Relaxed surfaces of RhAgO2 (P63/mmc)

Miller indices refer to the conventional cell with roughly a = 3.1 Å, c = 12.4 Å. A slab's termination, or an adsorbate's site, needn't be the most stable one. Unless it was free, the lattice is the bulk crystal's, which may come from another functional.

A (0001) slab (2 Ag, 4 O and 2 Rh atoms), relaxed in r2SCAN+rVV10 with the first 3 atoms held:
8
Lattice="3.0583 0 0 -1.5291 2.6485 0 0 0 24.743" pbc="T T F"
Rh 0 0 10.309
O 0 1.766 11.324
Ag 0 1.766 13.419
Ag 1.529 0.883 7.045
O 1.529 0.883 9.322
O 0 1.766 15.509
Rh 0 0 16.541
O 1.529 0.883 17.449

A (10-12) slab (10 Ag, 20 O and 10 Rh atoms), relaxed in r2SCAN+rVV10:
40
Lattice="3.0583 0 0 0 13.5185 0 0 0 26.5669" pbc="T T F"
O 0 11.008 7.219
O 1.529 4.889 8.07
Rh 1.529 11.112 8.303
Ag 1.529 0.228 8.374
Rh 0 3.687 8.409
O 1.529 2.343 8.77
Ag 1.529 6.752 8.956
O 1.529 8.664 9.707
O 0 10.938 9.676
O 0 3.822 10.376
Ag 0 12.833 10.612
Rh 1.529 2.568 10.806
Rh 0 9.312 10.809
O 0 1.314 11.274
Ag 0 5.783 11.25
O 1.529 9.942 12.034
O 0 7.726 12.09
O 1.529 2.846 12.84
Ag 1.529 11.85 12.928
Rh 0 1.57 13.283
Rh 1.529 8.329 13.283
Ag 1.529 4.809 13.639
O 1.529 0.295 13.727
O 1.529 6.717 14.533
O 0 8.933 14.477
O 0 1.826 15.293
Ag 0 10.876 15.316
Rh 1.529 0.572 15.76
Rh 0 7.347 15.758
Ag 0 3.826 15.954
O 0 12.837 16.191
O 0 5.721 16.891
O 1.529 7.995 16.86
Ag 1.529 9.907 17.611
O 1.529 0.798 17.796
Ag 1.529 2.913 18.192
Rh 0 12.972 18.158
Rh 1.529 5.547 18.264
O 1.529 11.77 18.497
O 0 5.651 19.348

A (10-10) slab (8 Ag, 16 O and 8 Rh atoms), relaxed in r2SCAN+rVV10:
32
Lattice="3.0583 0 0 0 12.4375 0 0 0 24.1113" pbc="T T F"
O 0 7.27 7.284
O 0 11.386 7.284
Ag 0 9.328 7.365
Rh 1.529 6.29 8.069
Rh 1.529 12.367 8.069
O 0 1.032 8.946
O 0 5.187 8.946
Ag 0 3.109 9.07
O 1.529 7.168 9.836
Ag 1.529 9.328 9.828
O 1.529 11.488 9.836
Rh 0 0.036 10.719
Rh 0 6.183 10.719
O 1.529 1.016 11.634
O 1.529 5.203 11.634
Ag 1.529 3.109 11.669
Ag 0 9.328 12.442
O 0 7.235 12.477
O 0 11.422 12.477
Rh 1.529 6.255 13.392
Rh 1.529 12.401 13.392
O 0 0.95 14.275
Ag 0 3.109 14.284
O 0 5.269 14.275
Ag 1.529 9.328 15.041
O 1.529 7.251 15.165
O 1.529 11.405 15.165
Rh 0 0.071 16.042
Rh 0 6.148 16.042
Ag 1.529 3.109 16.746
O 1.529 1.052 16.827
O 1.529 5.167 16.827

A (20-23) slab (18 Ag, 36 O and 18 Rh atoms), relaxed in r2SCAN+rVV10 with the first 27 atoms held:
72
Lattice="3.0583 0 0 1.5291 26.1131 0 0 0 26.8045" pbc="T T F"
Ag 3.058 0.276 11.398
Rh 1.529 3.506 11.503
Ag 3.058 6.737 11.609
O 3.058 2.271 12.036
O 1.529 10.934 12.023
Rh 1.529 22.89 12.134
O 3.058 8.732 12.246
O 1.529 17.395 12.233
Ag 1.529 12.929 12.66
Rh 3.058 16.16 12.765
Ag 1.529 19.39 12.87
O 1.529 14.924 13.297
O 3.058 23.588 13.284
Rh 1.529 9.43 13.396
O 1.529 3.936 13.494
O 1.529 21.385 13.507
Ag 3.058 25.583 13.921
Rh 3.058 2.7 14.026
Ag 1.529 5.931 14.132
O 3.058 10.128 14.546
O 1.529 1.465 14.559
Rh 3.058 22.084 14.657
O 1.529 7.926 14.769
O 3.058 16.589 14.756
Ag 3.058 12.123 15.183
Rh 1.529 15.354 15.288
Ag 3.058 18.584 15.393
O 3.058 10.574 7.273
Rh 1.529 11.046 8.304
O 1.529 24.676 8.35
O 1.529 5.618 8.565
Rh 3.058 4.448 9.017
Ag 1.529 1.04 9.153
Ag 1.529 7.579 9.163
O 1.529 3.146 9.486
O 3.058 11.781 9.521
Rh 3.058 24.536 9.492
O 1.529 9.614 9.71
O 3.058 18.236 9.81
Ag 3.058 13.741 10.241
Rh 1.529 17.076 10.274
Ag 3.058 20.171 10.524
O 3.058 15.76 10.769
O 1.529 24.319 10.774
Rh 3.058 10.269 10.87
O 3.058 4.725 10.972
O 3.058 22.139 11.091
O 3.058 14.16 15.845
O 1.529 22.668 15.848
O 3.058 3.083 16.02
Rh 3.058 8.692 15.961
O 3.058 20.561 15.966
Ag 1.529 24.699 16.427
Ag 3.057 5.18 16.545
Rh 1.529 1.85 16.566
O 1.529 9.494 16.955
O 3.058 0.619 17.058
Rh 1.529 21.102 17.221
O 3.059 7.282 17.316
O 1.529 15.852 17.267
Ag 1.529 11.46 17.546
Ag 1.529 18.122 17.675
Rh 3.058 14.555 17.787
O 1.529 13.395 18.27
O 3.058 21.724 18.295
Rh 1.53 6.84 18.504
O 1.529 2.121 18.601
Ag 1.527 4.236 18.803
Ag 3.058 23.746 18.77
Rh 3.058 0.797 19.014
O 3.058 25.713 19.399
O 3.059 6.444 19.619

A (20-23) slab (18 Ag, 36 O and 18 Rh atoms), relaxed in r2SCAN+rVV10 with the first 27 atoms held:
72
Lattice="3.0583 0 0 1.5291 26.1131 0 0 0 26.8045" pbc="T T F"
Ag 3.058 0.276 11.398
Rh 1.529 3.506 11.503
Ag 3.058 6.737 11.609
O 3.058 2.271 12.036
O 1.529 10.934 12.023
Rh 1.529 22.89 12.134
O 3.058 8.732 12.246
O 1.529 17.395 12.233
Ag 1.529 12.929 12.66
Rh 3.058 16.16 12.765
Ag 1.529 19.39 12.87
O 1.529 14.924 13.297
O 3.058 23.588 13.284
Rh 1.529 9.43 13.396
O 1.529 3.936 13.494
O 1.529 21.385 13.507
Ag 3.058 25.583 13.921
Rh 3.058 2.7 14.026
Ag 1.529 5.931 14.132
O 3.058 10.128 14.546
O 1.529 1.465 14.559
Rh 3.058 22.084 14.657
O 1.529 7.926 14.769
O 3.058 16.589 14.756
Ag 3.058 12.123 15.183
Rh 1.529 15.354 15.288
Ag 3.058 18.584 15.393
O 3.058 10.543 7.278
Rh 1.529 11.029 8.305
O 1.529 24.326 8.337
O 1.529 5.593 8.567
Rh 3.058 4.421 9.018
Ag 1.529 0.983 9.153
Ag 1.529 7.56 9.166
Rh 3.058 24.451 9.441
O 1.529 3.116 9.49
O 3.058 11.776 9.519
O 1.529 9.601 9.713
O 3.058 18.239 9.817
Ag 3.058 13.738 10.241
Rh 1.529 17.077 10.275
Ag 3.058 20.183 10.512
O 3.058 15.76 10.767
O 1.529 24.363 10.8
Rh 3.058 10.265 10.87
O 3.058 4.722 10.968
O 3.058 22.153 11.085
O 3.058 14.159 15.842
O 1.529 22.68 15.84
O 3.058 3.086 16.02
Rh 3.058 8.686 15.958
O 3.058 20.56 15.964
Ag 1.529 24.704 16.406
Ag 3.059 5.174 16.538
Rh 1.529 1.85 16.564
O 1.529 9.483 16.957
O 3.058 0.618 17.05
Rh 1.529 21.072 17.224
O 3.058 7.252 17.297
O 1.529 15.859 17.269
Ag 1.529 11.453 17.55
Ag 1.529 18.151 17.686
Rh 3.058 14.559 17.781
O 1.529 13.397 18.255
O 3.058 21.693 18.298
Rh 1.529 6.854 18.521
O 1.529 2.117 18.604
Ag 3.058 23.725 18.745
Ag 1.531 4.239 18.791
Rh 3.058 0.786 19.007
O 3.058 25.697 19.38
O 3.058 6.542 19.646

A (10-10) slab (12 Ag, 24 O and 12 Rh atoms), relaxed in r2SCAN+rVV10 with the first 22 atoms held:
48
Lattice="3.0583 0 0 0 12.4375 0 0 0 29.4084" pbc="T T F"
O 1.529 1.015 11.614
Ag 1.529 3.109 11.614
O 1.529 5.204 11.614
O 0 7.234 12.497
Ag 0 9.328 12.497
O 0 11.423 12.497
Rh 1.529 0 13.38
Rh 1.529 6.219 13.38
O 0 1.015 14.263
Ag 0 3.109 14.263
O 0 5.204 14.263
O 1.529 7.234 15.146
Ag 1.529 9.328 15.146
O 1.529 11.423 15.146
Rh 0 0 16.028
Rh 0 6.219 16.028
O 1.529 1.015 16.911
Ag 1.529 3.109 16.911
O 1.529 5.204 16.911
O 0 7.234 17.794
Ag 0 9.328 17.794
O 0 11.423 17.794
O 0 7.271 7.283
O 0 11.385 7.283
Ag 0 9.328 7.365
Rh 1.529 6.294 8.07
Rh 1.529 12.362 8.07
O 0 1.027 8.947
O 0 5.192 8.947
Ag 0 3.109 9.055
O 1.529 7.178 9.837
Ag 1.529 9.328 9.836
O 1.529 11.479 9.837
Rh 0 0.026 10.718
Rh 0 6.193 10.718
Rh 1.529 6.245 18.691
Rh 1.529 12.411 18.691
O 0 0.959 19.572
Ag 0 3.109 19.572
O 0 5.26 19.572
Ag 1.529 9.328 20.353
O 1.529 7.245 20.461
O 1.529 11.411 20.461
Rh 0 0.075 21.338
Rh 0 6.143 21.338
Ag 1.529 3.109 22.044
O 1.529 1.052 22.125
O 1.529 5.166 22.125
